Relaxed structures from a DFT study of these cases:
- an O vacancy with added H near the interface of amorphous HfO2 on amorphous Al2O3
- an O vacancy near the interface of amorphous HfO2 on amorphous Al2O3

They can include metastable forms and reference structures, such as a clean host or a free molecule. Learned potentials proposed many of the starting structures, and made any amorphous part.

A periodic cell (Al52HHf40O157, charge +2, net moment 1 μB), relaxed in r2SCAN:
250
Lattice="11 0 0 0 11 0 0 0 23.3476" pbc="T T T"
Al 3.316 7.173 0.047
O 0.764 4.522 0.161
Hf 0.067 6.564 0.258
Hf 1.206 9.508 0.337
Hf 4.705 2.296 0.445
O 2.439 0.175 0.546
O 9.679 3.1 0.523
O 3.768 5.466 0.553
O 7.112 7.258 0.642
Hf 8.182 1.854 0.802
Hf 4.525 10 0.999
Hf 8.074 8.945 1.072
O 1.743 7.623 1.22
O 10.058 8.239 1.155
O 4.426 7.835 1.359
O 8.598 10.99 1.467
O 7.503 4.995 1.603
O 0.986 1.941 1.673
Hf 5.406 5.828 1.822
O 6.329 9.82 1.811
O 4.43 1.142 2.02
O 5.087 3.759 1.951
O 10.212 5.655 2.032
Hf 0.072 3.764 2.139
O 0.889 9.907 2.35
O 7.097 1.781 2.643
Hf 2.34 0.714 2.74
O 3.454 9.931 2.71
O 1.684 4.412 2.99
Hf 2.94 7.997 3.125
Hf 10.704 8.361 3.128
O 8.48 9.06 3.163
Hf 8.481 5.304 3.346
Hf 7.407 10.897 3.345
O 3.976 6.294 3.38
O 9.556 3.505 3.543
O 6.62 6.501 3.482
Hf 5.293 2.611 3.648
O 1.209 7.195 3.753
O 3.479 1.804 4.129
O 9.481 7.015 4.179
O 7.077 3.994 4.319
O 1.245 0.867 4.423
O 8.962 0.567 4.504
Hf 2.614 5.116 4.539
O 4.504 4.211 4.568
Hf 7.523 7.982 4.731
O 6.359 9.774 4.714
Hf 8.386 2.523 5.024
O 10.812 9.17 4.986
O 3.258 8.436 5.068
O 6.444 1.6 5.191
Hf 5.79 5.587 5.437
Hf 10.764 0.125 5.474
O 1.862 3.522 5.544
O 7.833 6.042 5.619
O 5.804 7.585 5.871
Hf 2.612 1.627 6.044
Hf 4.701 9.31 6.039
O 10.165 5.142 6.116
O 1.455 6.076 6.062
Hf 10.658 7.225 6.056
O 4.164 0.268 6.17
O 10.335 2.094 6.179
O 8.578 8.669 6.239
O 3.921 5.664 6.577
O 1.421 0.056 6.825
O 4.291 2.795 6.815
O 8.19 3.223 6.871
Hf 0.707 4.18 7.048
Hf 5.669 1.319 7.219
O 6.362 5.042 7.34
O 1.016 8.232 7.338
Hf 8.468 5.172 7.395
O 9.921 10.671 7.437
O 7.735 0.889 7.549
Hf 2.68 6.981 7.581
Hf 7.945 9.893 7.605
O 5.904 10.181 7.7
O 9.662 6.977 7.815
O 1.718 2.506 7.872
O 3.758 8.721 7.903
Hf 9.466 1.826 8.051
Hf 4.726 4.236 8.149
O 10.108 3.856 8.427
O 1.644 5.387 8.445
Hf 0.682 9.985 8.361
O 4.036 0.994 8.814
O 5.994 2.721 8.826
O 4.148 6.022 9.231
O 0.043 0.898 9.387
O 8.316 5.573 9.448
O 8.426 9.272 9.386
Hf 4.338 10.09 9.423
Hf 2.17 1.764 9.707
O 3.589 3.528 9.747
O 2.153 10.455 9.71
Hf 9.453 7.366 9.819
O 0.073 8.66 9.899
O 8.867 2.175 9.967
O 5.807 8.575 10.005
Hf 2.411 5.179 10.285
O 2.331 7.287 10.292
O 5.905 0.113 10.434
Hf 9.41 4.096 10.406
O 1.209 3.6 10.507
Hf 5.359 2.095 10.691
Hf 4.48 7.36 10.803
O 10.473 5.923 10.923
Hf 7.272 9.694 11.071
O 3.665 9.17 11.239
Hf 10.165 0.968 11.298
O 3.58 1.499 11.323
O 5.625 4.176 11.339
H 6.628 4.239 11.326
Hf 1.524 8.998 11.38
O 8.368 7.845 11.463
O 8.273 0.311 11.76
O 1.164 1.439 11.762
O 10.159 2.998 12.014
O 3.474 5.788 12.124
O 10.911 10.144 12.055
Al 0.919 3.243 12.218
O 5.917 6.738 12.176
O 6.341 1.964 12.595
Al 10.702 6.194 12.656
Al 2.661 1.194 12.824
Al 5.21 5.233 12.767
O 1.011 7.458 12.792
Al 7.452 7.328 12.918
O 0.858 4.893 13.022
O 6.926 9.133 12.994
O 2.069 10.366 13.224
Al 8.011 1.353 13.267
O 8.989 6.041 13.339
O 2.269 2.94 13.395
Al 2.481 6.608 13.529
O 9.83 0.862 13.58
O 4.141 0.62 13.728
Al 0.271 10.683 13.822
O 6.53 4.535 13.87
O 3.474 8.069 13.945
Al 5.564 1.519 14.131
Al 8.264 4.549 14.132
O 8.58 2.832 14.218
Al 3.536 9.944 14.271
O 4.512 5.677 14.426
O 6.984 0.488 14.529
Al 1.578 4.078 14.7
O 6.79 7.256 14.711
Al 6.808 9.726 14.65
O 0.873 1.185 14.856
Al 10.203 2.145 14.861
Al 4.882 7.474 14.949
O 2.04 5.816 15.08
O 10.828 3.854 15.248
O 5.139 9.403 15.188
O 10.741 9.658 15.171
Al 5.472 4.472 15.303
O 5.248 2.692 15.48
O 8.159 9.198 15.667
O 8.401 5.181 15.833
O 3.039 10.728 15.815
Al 8.165 7.361 15.937
O 2.388 3.155 16.013
Al 2.173 1.296 16.053
O 9.956 7.086 16.12
O 9.63 1.242 16.276
Al 10.253 5.197 16.419
Al 9.292 10.432 16.364
Al 0.046 8.468 16.465
O 4.277 7.212 16.603
Al 2.333 6.266 16.819
O 5.876 4.882 16.97
O 1.616 7.927 17.135
Al 4.264 10.277 17.075
Al 5.543 2.29 17.26
O 0.735 5.519 17.326
O 7.261 2.844 17.415
Al 7.663 4.677 17.414
O 5.364 0.605 17.502
O 7.334 7.125 17.495
O 8.028 0.01 17.626
Al 8.561 1.678 17.585
O 10.352 9.701 17.61
O 2.535 1.505 17.754
Al 2.56 3.347 17.799
Al 5.567 7.539 17.779
O 9.586 4.399 17.933
O 3.199 5.13 17.914
O 5.47 9.25 17.95
O 2.914 10.053 18.257
O 4.429 3.117 18.446
Al 4.897 4.933 18.519
Al 6.749 10.321 18.614
Al 2.067 8.634 18.71
O 1.159 3.521 18.919
Al 0.187 5.04 19.011
O 7.636 5.143 19.139
O 9.178 2.069 19.16
O 5.288 6.562 19.183
Al 10.669 10.374 19.231
Al 2.661 0.499 19.297
Al 7.982 7.021 19.291
O 0.83 0.641 19.545
O 9.7 6.942 19.508
O 7.564 8.911 19.454
Al 8.835 3.853 19.63
O 0.65 8.993 19.692
O 1.109 6.268 19.96
O 3.046 7.923 19.961
O 6.684 0.448 20.094
Al 0.96 2.312 20.2
O 2.719 2.002 20.307
O 5.341 4.436 20.306
Al 3.954 3.206 20.445
O 9.433 10.772 20.394
Al 8.261 1.273 20.53
O 10.299 4.245 20.549
Al 10.982 7.562 20.477
O 3.771 10.659 20.564
Al 2.68 6.323 20.801
O 7.837 3.041 20.87
Al 5.726 6.115 21.002
O 7.247 7.038 21.007
O 2.965 4.545 21.142
Al 7.236 8.787 21.178
Al 3.974 8.897 21.159
Al 5.285 0.316 21.279
O 5.061 2.252 21.458
O 5.65 9.401 21.564
Al 6.39 3.504 21.659
O 4.322 6.982 21.736
O 0.474 2.425 21.921
Al 9.555 10.639 22.141
O 0.083 8.102 22.186
O 8.494 1.028 22.312
Al 10.394 3.888 22.36
O 6.412 5.121 22.422
O 8.386 9.324 22.431
O 1.944 6.369 22.455
O 9.462 5.559 22.726
O 3.119 8.975 22.804
Al 2.516 4.578 22.926
O 0.099 10.967 22.884
O 5.194 0.402 23.061
O 2.835 2.812 23.243
Al 1.357 1.561 23.28
O 6.635 2.746 23.312
Al 7.799 5.745 23.34

A periodic cell (Al52HHf40O157, charge +2, net moment 1 μB), relaxed in r2SCAN:
250
Lattice="11 0 0 0 11 0 0 0 23.3476" pbc="T T T"
Al 3.313 7.176 0.05
O 0.765 4.529 0.163
Hf 0.061 6.571 0.252
Hf 1.203 9.521 0.342
Hf 4.709 2.3 0.442
O 2.438 0.185 0.535
O 9.682 3.106 0.528
O 3.762 5.472 0.556
O 7.101 7.267 0.635
Hf 8.185 1.857 0.796
Hf 4.531 10 0.995
O 10.046 8.235 1.15
Hf 8.072 8.953 1.076
O 1.716 7.627 1.246
O 4.423 7.832 1.36
O 8.592 10.989 1.454
O 7.507 5.004 1.593
O 0.994 1.952 1.672
Hf 5.413 5.835 1.813
O 6.324 9.819 1.83
O 5.091 3.765 1.941
O 4.436 1.142 2.016
O 10.224 5.667 2.03
Hf 0.085 3.775 2.141
O 0.87 9.919 2.346
O 7.101 1.785 2.624
Hf 2.35 0.722 2.732
O 3.437 9.927 2.682
O 1.682 4.422 3.019
Hf 2.949 7.992 3.129
Hf 10.719 8.345 3.113
O 8.497 9.07 3.162
Hf 8.486 5.308 3.337
O 3.993 6.296 3.397
Hf 7.408 10.906 3.352
O 9.56 3.509 3.531
O 6.628 6.516 3.463
Hf 5.295 2.617 3.635
O 1.221 7.186 3.811
O 3.477 1.819 4.115
O 9.501 7.012 4.171
O 7.077 3.987 4.295
O 1.27 0.851 4.42
O 8.995 0.574 4.472
O 4.501 4.212 4.568
Hf 2.619 5.118 4.572
Hf 7.551 7.988 4.723
O 6.399 9.777 4.743
Hf 8.395 2.518 4.996
O 3.287 8.472 5.036
O 10.825 9.157 4.979
O 6.461 1.582 5.135
Hf 5.788 5.598 5.396
Hf 10.784 0.112 5.453
O 1.878 3.516 5.569
O 7.851 6.027 5.563
O 5.836 7.582 5.868
Hf 2.637 1.609 6.043
Hf 10.739 7.198 6.024
O 4.19 0.245 6.109
O 10.21 5.11 6.092
O 1.491 6.052 6.134
Hf 4.715 9.288 6.057
O 10.395 2.084 6.167
O 8.591 8.633 6.253
O 3.952 5.683 6.602
O 1.44 0.037 6.82
O 4.312 2.766 6.77
O 8.242 3.218 6.841
Hf 0.732 4.148 7.086
Hf 5.688 1.284 7.174
O 6.392 4.99 7.26
Hf 8.498 5.18 7.318
O 1.066 8.221 7.335
O 7.77 0.865 7.403
O 9.94 10.647 7.421
Hf 7.954 9.879 7.584
Hf 2.694 6.973 7.7
O 5.919 10.183 7.717
O 9.739 6.94 7.787
O 1.773 2.496 7.888
O 3.795 8.718 7.924
Hf 9.486 1.791 8
Hf 4.773 4.216 8.083
Hf 0.692 9.963 8.339
O 10.087 3.83 8.491
O 1.772 5.265 8.472
O 3.987 0.944 8.718
O 6.035 2.657 8.749
O 8.229 5.617 9.333
O 4.304 5.974 9.268
O 0.08 0.885 9.357
O 8.436 9.268 9.377
Hf 4.344 10.11 9.447
Hf 2.207 1.697 9.702
O 2.146 10.417 9.719
O 3.862 3.54 9.836
Hf 9.429 7.324 9.783
O 8.822 2.028 9.886
O 0.071 8.612 9.88
O 5.822 8.607 10.024
O 2.398 7.256 10.087
Hf 9.085 4.023 10.336
Hf 2.574 5.113 10.302
O 5.92 0.163 10.421
O 1.414 3.542 10.517
Hf 5.476 2.172 10.684
Hf 4.516 7.357 10.788
O 10.308 5.804 10.88
O 7.122 3.799 11.076
Hf 7.285 9.695 11.061
Hf 10.167 0.951 11.245
O 3.636 1.452 11.275
Hf 1.497 8.98 11.342
O 3.638 9.127 11.252
O 8.348 7.821 11.448
O 1.156 1.414 11.739
O 8.283 0.289 11.79
O 10.13 3.015 11.829
H 7.08 3.534 12.012
O 10.917 10.13 12.032
O 3.399 5.907 12.143
O 5.912 6.581 12.127
Al 0.891 3.228 12.165
O 6.371 1.973 12.646
Al 10.637 6.114 12.581
O 0.949 7.409 12.695
Al 2.694 1.202 12.772
Al 5.1 5.155 12.83
Al 7.409 7.268 12.883
O 0.781 4.841 13.015
O 6.864 9.085 12.958
O 2.064 10.385 13.224
Al 8.04 1.315 13.293
O 8.931 5.967 13.294
O 2.211 2.905 13.388
O 9.871 0.898 13.548
Al 2.409 6.665 13.527
O 4.151 0.62 13.716
Al 0.285 10.698 13.812
O 6.531 4.514 13.896
O 3.415 8.087 13.99
Al 5.565 1.513 14.152
O 8.609 2.846 14.167
Al 8.254 4.552 14.207
Al 3.525 9.96 14.273
O 6.99 0.455 14.529
O 4.508 5.688 14.481
Al 6.792 9.686 14.621
Al 1.552 4.072 14.674
O 6.78 7.253 14.698
O 0.847 1.176 14.914
Al 10.22 2.146 14.876
Al 4.845 7.478 14.968
O 1.999 5.825 15.056
O 10.724 9.658 15.145
O 5.128 9.391 15.178
O 10.812 3.856 15.276
Al 5.456 4.454 15.324
O 5.251 2.672 15.513
O 8.144 9.194 15.657
O 3.056 10.755 15.818
O 8.393 5.19 15.869
Al 8.147 7.367 15.939
O 2.384 3.174 16.003
Al 2.179 1.313 16.055
O 9.942 7.091 16.112
O 9.572 1.244 16.253
Al 10.252 5.208 16.439
Al 0.033 8.48 16.447
Al 9.264 10.433 16.357
O 4.249 7.223 16.625
Al 2.326 6.276 16.805
O 5.867 4.883 16.986
O 1.603 7.938 17.121
Al 4.254 10.289 17.09
Al 5.536 2.29 17.292
O 0.733 5.535 17.336
O 7.253 2.852 17.439
Al 7.649 4.688 17.442
O 5.363 0.605 17.542
O 7.318 7.127 17.498
O 8.017 0.006 17.636
Al 8.545 1.675 17.595
O 10.343 9.714 17.593
O 2.539 1.522 17.755
Al 2.55 3.361 17.793
Al 5.552 7.543 17.789
O 3.19 5.137 17.904
O 5.455 9.252 17.95
O 9.585 4.414 17.952
O 2.897 10.063 18.257
O 4.416 3.126 18.461
Al 4.88 4.94 18.528
Al 6.729 10.328 18.62
Al 2.056 8.638 18.701
O 1.155 3.529 18.92
Al 0.184 5.046 19.02
O 9.182 2.068 19.161
O 7.632 5.154 19.161
O 5.278 6.566 19.192
Al 10.659 10.382 19.219
Al 2.649 0.509 19.299
Al 7.97 7.032 19.302
O 0.818 0.651 19.536
O 9.687 6.96 19.514
O 7.54 8.912 19.459
Al 8.835 3.856 19.637
O 0.639 9.001 19.68
O 1.096 6.277 19.97
O 3.034 7.931 19.958
O 6.68 0.449 20.103
Al 0.947 2.32 20.201
O 2.705 2.005 20.317
O 5.33 4.441 20.312
O 9.426 10.766 20.389
Al 8.26 1.272 20.531
Al 3.939 3.21 20.451
Al 10.973 7.578 20.477
O 10.299 4.244 20.555
O 3.763 10.664 20.564
Al 2.67 6.334 20.806
O 7.826 3.04 20.861
Al 5.717 6.119 21.008
O 7.238 7.044 21.019
O 2.953 4.555 21.142
Al 7.223 8.793 21.186
Al 3.962 8.903 21.16
Al 5.277 0.321 21.281
O 5.052 2.256 21.458
O 5.636 9.404 21.572
Al 6.384 3.507 21.655
O 4.311 6.987 21.736
O 0.471 2.429 21.923
Al 9.554 10.638 22.137
O 0.081 8.117 22.184
O 8.503 1.034 22.306
Al 10.393 3.891 22.367
O 6.403 5.123 22.424
O 8.378 9.331 22.433
O 1.939 6.381 22.463
O 9.459 5.564 22.722
O 3.112 8.974 22.81
Al 2.515 4.584 22.928
O 0.097 10.971 22.881
O 5.2 0.406 23.062
O 2.838 2.82 23.242
Al 1.36 1.57 23.277
O 6.637 2.747 23.304
Al 7.795 5.757 23.329

A periodic cell (Al52HHf40O157, net moment 1 μB), relaxed in r2SCAN:
250
Lattice="11 0 0 0 11 0 0 0 23.3476" pbc="T T T"
Al 7.79 5.737 0.021
Al 3.31 7.173 0.039
O 0.757 4.521 0.156
Hf 0.051 6.558 0.277
Hf 1.197 9.504 0.332
Hf 4.705 2.293 0.445
O 2.423 0.172 0.531
O 9.673 3.087 0.513
O 3.763 5.465 0.54
O 7.101 7.255 0.656
Hf 8.171 1.841 0.807
Hf 4.506 10.003 1
Hf 8.048 8.954 1.091
O 1.742 7.618 1.19
O 10.025 8.219 1.167
O 4.417 7.841 1.348
O 8.592 10.982 1.466
O 7.479 4.981 1.621
O 0.981 1.944 1.667
O 6.304 9.834 1.824
O 5.066 3.756 1.945
Hf 5.367 5.83 1.855
O 4.402 1.132 2.005
O 10.177 5.623 2.024
Hf 0.047 3.76 2.155
O 0.858 9.897 2.333
O 7.034 1.764 2.585
Hf 2.327 0.727 2.744
O 3.418 9.933 2.694
O 1.644 4.434 3.003
Hf 2.881 8.004 3.12
Hf 10.635 8.406 3.157
O 8.43 9.057 3.18
O 3.897 6.293 3.336
Hf 8.446 5.271 3.373
Hf 7.352 10.914 3.394
O 9.531 3.47 3.549
O 6.583 6.466 3.512
Hf 5.281 2.622 3.655
O 1.136 7.227 3.725
O 3.445 1.851 4.098
O 9.43 6.991 4.173
O 1.233 0.853 4.426
O 7.066 3.965 4.354
O 8.955 0.558 4.476
O 4.502 4.247 4.561
Hf 2.595 5.11 4.568
Hf 7.477 7.954 4.75
O 6.348 9.743 4.752
O 3.215 8.445 5.041
O 10.758 9.18 5.005
O 6.444 1.532 5.103
Hf 8.373 2.497 5.085
Hf 10.741 0.139 5.5
O 1.837 3.503 5.517
Hf 5.768 5.558 5.546
O 7.791 6.027 5.687
O 5.746 7.559 5.873
O 4.171 0.253 6.038
Hf 2.607 1.614 6.053
O 10.105 5.089 6.089
O 1.412 6.07 6.058
Hf 10.596 7.186 6.063
Hf 4.643 9.287 6.071
O 10.252 2.063 6.211
O 8.564 8.612 6.248
O 3.864 5.639 6.627
O 1.403 0.036 6.82
O 4.302 2.794 6.777
O 8.113 3.208 6.916
Hf 0.66 4.152 7.031
Hf 5.604 1.27 7.233
O 0.958 8.223 7.338
O 7.668 0.882 7.445
O 6.316 5.034 7.449
O 9.887 10.629 7.433
Hf 8.445 5.12 7.467
Hf 7.911 9.876 7.582
Hf 2.606 6.979 7.666
O 5.853 10.161 7.694
O 1.674 2.49 7.794
O 9.667 6.884 7.825
O 3.72 8.711 7.916
Hf 9.369 1.771 8.144
Hf 4.646 4.189 8.216
O 10.111 3.807 8.418
O 1.518 5.39 8.448
Hf 0.636 9.97 8.357
O 3.854 0.864 8.57
O 5.847 2.655 8.894
O 8.242 8.971 9.247
O 0.064 0.968 9.332
O 4.096 5.966 9.26
O 8.384 5.469 9.531
Hf 4.324 10.103 9.479
Hf 2.178 1.718 9.613
O 3.266 3.551 9.635
O 2.104 10.405 9.731
Hf 9.411 7.316 9.825
O 10.981 8.709 9.903
O 8.725 2.308 9.992
O 5.759 8.577 10.02
O 2.273 7.326 10.087
Hf 2.261 5.213 10.307
O 5.932 0.105 10.366
O 0.885 3.747 10.525
Hf 9.629 4.056 10.466
Hf 4.471 7.324 10.776
Hf 5.544 2.18 10.888
O 10.52 6.011 10.987
Hf 7.33 9.732 10.999
Hf 10.139 0.823 11.238
O 3.707 1.42 11.176
Hf 1.498 8.981 11.338
O 3.612 9.107 11.263
O 5.185 4.003 11.486
O 8.364 7.873 11.461
O 1.273 1.436 11.609
O 8.263 0.302 11.872
O 10.157 2.745 12.045
H 8.419 4.416 12.086
O 3.356 5.928 12.11
O 5.923 6.691 12.13
O 10.949 10.132 12.106
Al 0.876 3.158 12.214
Al 2.755 1.196 12.69
O 6.492 1.989 12.707
Al 5.216 5.186 12.735
Al 10.692 6.246 12.726
O 1.048 7.463 12.805
Al 7.432 7.372 12.898
O 6.883 9.158 12.956
O 0.709 4.809 13.069
O 2.117 10.43 13.216
O 2.277 2.921 13.334
Al 8.115 1.333 13.365
O 9.013 6.286 13.494
Al 2.533 6.691 13.557
O 4.23 0.644 13.65
O 9.839 0.771 13.714
Al 8.303 4.548 13.908
O 6.545 4.561 13.873
Al 0.328 10.698 13.865
O 3.503 8.136 13.996
Al 5.641 1.51 14.179
Al 3.585 10.002 14.247
O 8.644 2.841 14.284
O 4.503 5.686 14.396
O 7.032 0.468 14.611
Al 6.846 9.696 14.64
Al 1.577 4.084 14.658
O 6.75 7.306 14.701
O 0.901 1.213 14.881
Al 10.239 2.134 14.915
Al 4.901 7.487 14.953
O 2.034 5.836 15.058
O 5.167 9.453 15.24
O 10.836 9.641 15.204
O 10.883 3.819 15.322
Al 5.491 4.485 15.278
O 5.274 2.696 15.493
O 8.229 9.156 15.62
O 8.423 5.197 15.784
O 3.112 10.81 15.782
Al 8.217 7.275 15.851
Al 2.225 1.347 16.025
O 2.452 3.199 15.979
O 10.007 7.063 16.152
O 9.691 1.221 16.337
Al 9.322 10.412 16.347
Al 10.272 5.183 16.404
Al 0.069 8.448 16.487
O 4.304 7.208 16.6
Al 2.342 6.258 16.808
O 5.892 4.883 16.953
Al 4.324 10.272 17.021
O 1.645 7.916 17.146
Al 5.566 2.299 17.264
O 0.762 5.503 17.328
O 7.285 2.844 17.419
Al 7.691 4.685 17.366
O 5.384 0.613 17.527
O 7.373 7.122 17.454
Al 8.573 1.659 17.587
O 10.354 9.676 17.625
O 8.036 10.991 17.608
O 2.542 1.54 17.736
Al 2.567 3.376 17.779
Al 5.614 7.538 17.752
O 9.604 4.4 17.929
O 3.221 5.144 17.918
O 5.492 9.245 17.95
O 2.943 10.062 18.208
O 4.448 3.128 18.445
Al 4.927 4.942 18.507
Al 6.761 10.32 18.607
Al 2.102 8.649 18.698
O 1.175 3.526 18.926
Al 0.191 5.04 19.006
O 7.645 5.143 19.106
O 9.188 2.061 19.162
O 5.324 6.571 19.166
Al 10.684 10.367 19.23
Al 2.686 0.505 19.256
Al 7.998 7.021 19.262
O 7.583 8.911 19.445
O 0.851 0.635 19.525
O 9.715 6.949 19.508
Al 8.836 3.853 19.61
O 0.683 8.995 19.695
O 3.066 7.918 19.947
O 1.117 6.264 19.958
O 6.699 0.443 20.091
Al 0.981 2.302 20.19
O 2.738 1.993 20.294
O 5.35 4.446 20.301
Al 3.966 3.208 20.424
O 9.451 10.768 20.398
Al 8.27 1.274 20.529
O 10.291 4.252 20.545
Al 0 7.564 20.475
O 3.783 10.652 20.536
Al 2.69 6.317 20.792
O 7.837 3.042 20.855
Al 5.743 6.119 20.994
O 7.263 7.036 20.988
O 2.973 4.539 21.133
Al 3.985 8.894 21.148
Al 7.248 8.78 21.166
Al 5.29 0.314 21.266
O 5.07 2.251 21.439
O 5.659 9.396 21.546
Al 6.395 3.506 21.653
O 4.33 6.977 21.725
O 0.479 2.423 21.907
Al 9.542 10.631 22.147
O 0.075 8.1 22.189
O 8.483 1.022 22.308
Al 10.388 3.888 22.357
O 6.427 5.122 22.41
O 1.943 6.364 22.439
O 8.375 9.32 22.437
O 9.449 5.555 22.733
O 3.118 8.976 22.784
Al 2.51 4.577 22.916
O 0.086 10.965 22.883
O 5.181 0.396 23.047
O 2.835 2.811 23.236
Al 1.353 1.563 23.277
O 6.632 2.744 23.3
